Relaxed point defects in LiAgMg2As2 (I-42d)

Each is one defect in a periodic cell, named by the atoms that it adds and removes. Nearby atoms may have rearranged, and its site needn't be the most stable one. Unless it was free, the lattice is the bulk crystal's, which may come from another functional.

One interstitial H atom (Ag10As20HLi10Mg20, charge +1), loosely relaxed in r2SCAN+rVV10:
61
Lattice="9.29 3.0967 -6.1987 -3.0967 9.29 -6.1987 9.29 3.0967 6.1987" pbc="T T T"
Li 6.191 9.255 -9.299
Ag 9.285 12.302 -9.225
Mg 6.156 12.279 -9.101
As 4.639 7.84 -7.748
As 7.743 10.704 -7.715
As 1.53 10.759 -7.737
Mg 9.251 6.296 -6.409
Mg 9.289 12.393 -6.274
Ag 6.184 6.191 -6.203
Mg 0.042 9.181 -6.218
Li 3.101 9.299 -6.195
Li 9.312 9.307 -6.185
Ag 6.199 12.378 -6.168
Ag 12.396 12.396 -6.205
Mg 6.189 9.264 -6.092
Mg 12.389 9.319 -6.111
As 4.546 4.653 -4.653
As 7.867 7.716 -4.651
As 1.623 7.753 -4.651
As 14.042 13.951 -4.652
As 10.891 4.637 -4.645
H 9.32 4.675 -4.645
As 4.552 10.83 -4.647
As 10.755 10.858 -4.645
Mg -0.019 6.178 -3.207
Mg 6.194 6.186 -3.197
Mg 12.387 12.406 -3.184
Ag 6.18 3.104 -3.107
Li 3.1 6.206 -3.113
Mg 12.433 6.307 -3.097
Ag 6.187 9.262 -3.119
Ag 12.389 9.318 -3.102
Li 9.286 12.396 -3.118
Mg 3.093 3.106 -3.029
Li 9.283 6.241 -3.031
Mg 3.095 9.297 -3.013
Mg 9.302 9.303 -3.024
Mg 15.473 9.287 -3.004
As 7.758 4.727 -1.564
As 13.922 4.738 -1.566
As 1.556 4.774 -1.584
As 4.642 7.646 -1.56
As 7.728 10.91 -1.582
As 17.044 7.646 -1.546
As 10.825 7.669 -1.529
Mg 6.203 3.089 -0.089
Ag 3.078 3.174 -0.056
Mg 6.188 9.271 -0.096
Mg 12.384 9.304 -0.088
Li 6.186 12.33 -0.067
Li 6.191 6.184 -0.015
Li 12.379 6.195 0.014
Ag 9.263 9.278 0.014
Mg 9.284 6.183 0.098
Mg 15.471 6.202 0.089
As 4.731 4.639 1.539
As 10.934 4.646 1.546
As 7.63 7.725 1.548
Mg 9.289 3.097 2.993
Li 6.205 3.086 3.089
Ag 9.294 6.19 3.067

One interstitial H atom (Ag10As20HLi10Mg20, charge -1), relaxed in r2SCAN+rVV10:
61
Lattice="9.29 3.0967 -6.1987 -3.0967 9.29 -6.1987 9.29 3.0967 6.1987" pbc="T T T"
Li 6.177 9.272 -9.331
Ag 9.243 12.374 -9.314
As 1.58 10.675 -7.803
As 7.708 10.729 -7.758
As 4.629 7.81 -7.679
Mg 9.296 6.217 -6.319
Mg 9.245 12.385 -6.296
Ag 12.3 12.502 -6.301
Ag 6.188 6.179 -6.2
Li 3.086 9.279 -6.235
Li 9.329 9.281 -6.189
Mg -0.013 9.307 -6.139
Mg 6.181 9.283 -6.092
Mg 12.61 9.58 -5.856
As 10.707 4.647 -4.657
As 7.831 7.734 -4.656
H 13.804 10.845 -4.656
As 4.534 10.852 -4.66
As 14.004 14.016 -4.685
As 4.516 4.64 -4.642
As 1.616 7.748 -4.646
As 10.644 10.841 -4.639
Mg 12.604 12.116 -3.442
Mg 0.03 6.167 -3.151
Mg 6.169 6.196 -3.211
Mg 12.329 6.189 -3.216
Ag 6.161 3.079 -3.102
Li 3.089 6.2 -3.063
Li 9.251 6.189 -3.106
Mg 3.066 9.317 -3.053
Ag 6.189 9.312 -3.105
Mg 15.362 9.371 -3.111
Li 9.299 12.376 -3.092
Mg 3.095 3.089 -2.97
Mg 9.257 3.106 -3.015
Ag 12.312 9.186 -2.995
Mg 9.231 9.296 -2.987
As 13.878 4.771 -1.586
As 4.629 7.682 -1.627
As 17.002 7.693 -1.601
As 7.707 4.747 -1.547
As 1.613 4.784 -1.486
As 10.78 7.615 -1.522
As 7.688 10.925 -1.518
Mg 6.151 3.067 -0.122
Mg 12.349 9.28 -0.052
Ag 3.132 3.027 -0.041
Ag 9.271 3.103 -0.006
Li 6.176 6.215 0.023
Li 12.361 6.185 0.019
Li 18.545 6.205 -0.023
Mg 6.074 9.215 0.008
Ag 9.257 9.314 0.006
Mg 9.261 6.166 0.119
Mg 15.462 6.25 0.054
As 4.709 4.578 1.547
As 10.917 4.636 1.56
As 7.698 7.738 1.565
Mg 9.274 3.103 3.022
Li 6.179 3.127 3.079
Ag 9.362 6.258 3.146

One interstitial H atom (Ag24As48HLi24Mg48, atomic moments summing to 0.5 μB), relaxed in r2SCAN+rVV10:
145
Lattice="-9.29 -9.29 -6.1987 9.29 -9.29 -6.1987 6.1933 -6.1933 12.3973" pbc="T T T"
As 1.452 -17.03 -10.841
Mg 3.098 -15.482 -9.385
Li 0.003 -15.483 -9.292
As -1.545 -16.936 -7.743
As 1.552 -14.028 -7.744
Mg 3.097 -18.577 -6.292
Mg -3.087 -12.388 -6.284
Mg 3.097 -12.385 -6.288
Ag 0.004 -18.579 -6.194
Li -3.084 -15.485 -6.194
Li 3.104 -15.482 -6.194
Ag -6.153 -12.351 -6.22
Ag 0.004 -12.386 -6.196
Ag 6.176 -12.373 -6.213
Li -3.093 -9.284 -6.195
Li 3.092 -9.288 -6.195
Li 9.286 -9.293 -6.194
Mg 0.006 -15.484 -6.107
Mg 6.209 -15.47 -6.095
Mg -6.2 -9.284 -6.106
Mg -0.001 -9.289 -6.104
Mg 6.185 -9.28 -6.112
As 7.824 -10.821 -4.652
As 4.537 -20.131 -4.647
As 1.646 -17.034 -4.647
As -1.64 -13.934 -4.645
As 4.551 -13.929 -4.647
As -4.539 -10.828 -4.644
As 1.645 -10.838 -4.645
As -1.643 -7.739 -4.647
As 4.541 -7.738 -4.644
Mg 6.183 -18.594 -3.181
Mg 0.005 -12.386 -3.186
Mg 6.205 -12.396 -3.197
Mg -6.154 -12.342 -3.151
Mg -0.003 -6.189 -3.188
Mg 6.199 -6.198 -3.192
Li 3.092 -18.581 -3.095
Ag 0.005 -15.484 -3.097
Ag 6.176 -15.495 -3.086
Li -3.083 -12.385 -3.094
Li 3.102 -12.386 -3.095
Li 9.265 -12.42 -3.135
Ag -6.188 -9.276 -3.094
Ag 0.003 -9.289 -3.097
Ag 6.186 -9.288 -3.094
Li -3.103 -6.191 -3.101
Li 3.092 -6.19 -3.099
Mg -3.087 -15.482 -3.007
Mg 3.097 -15.483 -3.007
Mg -3.089 -9.279 -2.997
Mg 3.095 -9.29 -3.002
Mg 9.287 -9.291 -3.01
As 10.837 -10.931 -1.55
As -1.562 -4.736 -1.57
As 1.544 -20.033 -1.545
As 4.639 -17.132 -1.541
As -4.642 -13.838 -1.544
As 1.548 -13.841 -1.546
As 7.725 -13.84 -1.529
As -1.542 -10.937 -1.548
As 4.646 -10.935 -1.546
As -4.647 -7.642 -1.548
As 1.541 -7.646 -1.541
As 4.651 -4.74 -1.548
Mg 6.194 -21.679 -0.087
Mg 0.001 -15.484 -0.085
Mg 6.186 -15.486 -0.081
Mg -0.004 -9.29 -0.083
Mg 6.201 -9.299 -0.095
Mg -0.044 -3.13 -0.055
Li 6.193 -18.581 0.005
Ag 3.093 -15.486 0.006
Ag 9.287 -15.483 -0.007
Li 0.002 -12.389 0.006
Li 6.188 -12.386 0.009
Li 12.381 -12.388 0.009
Ag -3.109 -9.299 -0.001
Ag 3.098 -9.302 -0.002
Li -0.03 -6.156 0.049
Mg 3.093 -18.583 0.096
Mg 9.291 -18.571 0.084
Mg -3.092 -12.382 0.101
Mg 3.097 -12.387 0.093
Mg 9.287 -12.389 0.093
Mg 3.132 -6.232 0.059
H -0.648 -4.687 1.538
As 4.744 -20.131 1.552
As 1.449 -17.033 1.558
As 7.642 -17.03 1.552
As -1.45 -13.939 1.558
As 4.737 -13.937 1.556
As 10.932 -13.935 1.553
As 1.453 -10.838 1.553
As 7.647 -10.836 1.556
As -1.469 -7.77 1.559
As 4.749 -7.754 1.552
As 1.578 -4.635 1.551
Mg 3.093 -15.483 3.014
Mg 9.284 -15.479 3.004
Mg 3.09 -9.293 3.013
Mg 9.29 -9.29 3.012
Ag 3.101 -18.579 3.098
Ag 9.286 -18.578 3.094
Li -0.006 -15.49 3.115
Li 6.191 -15.483 3.104
Li 12.385 -15.479 3.102
Ag -3.098 -12.388 3.1
Ag 3.095 -12.387 3.103
Ag 9.288 -12.388 3.102
Li -0.004 -9.288 3.104
Li 6.196 -9.294 3.107
Mg -0.048 -6.159 3.149
Ag 3.132 -6.216 3.121
Mg 6.195 -18.58 3.192
Mg 0.001 -12.387 3.195
Mg 6.19 -12.386 3.193
Mg 12.382 -12.388 3.192
As 10.829 -16.929 4.645
As 1.539 -7.82 4.631
As -1.562 -16.949 4.67
As 4.644 -16.937 4.653
As 1.549 -14.031 4.655
As 7.739 -14.03 4.652
As 13.937 -14.027 4.65
As -1.55 -10.745 4.654
As 4.642 -10.741 4.652
As 7.743 -7.837 4.654
Mg 3.095 -12.384 6.112
Mg 9.286 -12.385 6.11
Mg 3.087 -6.193 6.113
Ag -0.004 -12.387 6.203
Ag 6.191 -12.385 6.199
Ag 12.385 -12.385 6.202
Li 3.089 -9.282 6.193
Li 9.289 -9.29 6.204
Ag 6.196 -6.195 6.205
Mg 6.189 -9.29 6.295
As 1.638 -10.836 7.742
As 7.837 -10.84 7.748
As 4.546 -7.734 7.747
Mg 6.195 -6.199 9.216
Ag 6.194 -9.286 9.298
Mg 3.089 -9.283 9.378
Mg 9.281 -9.29 9.389
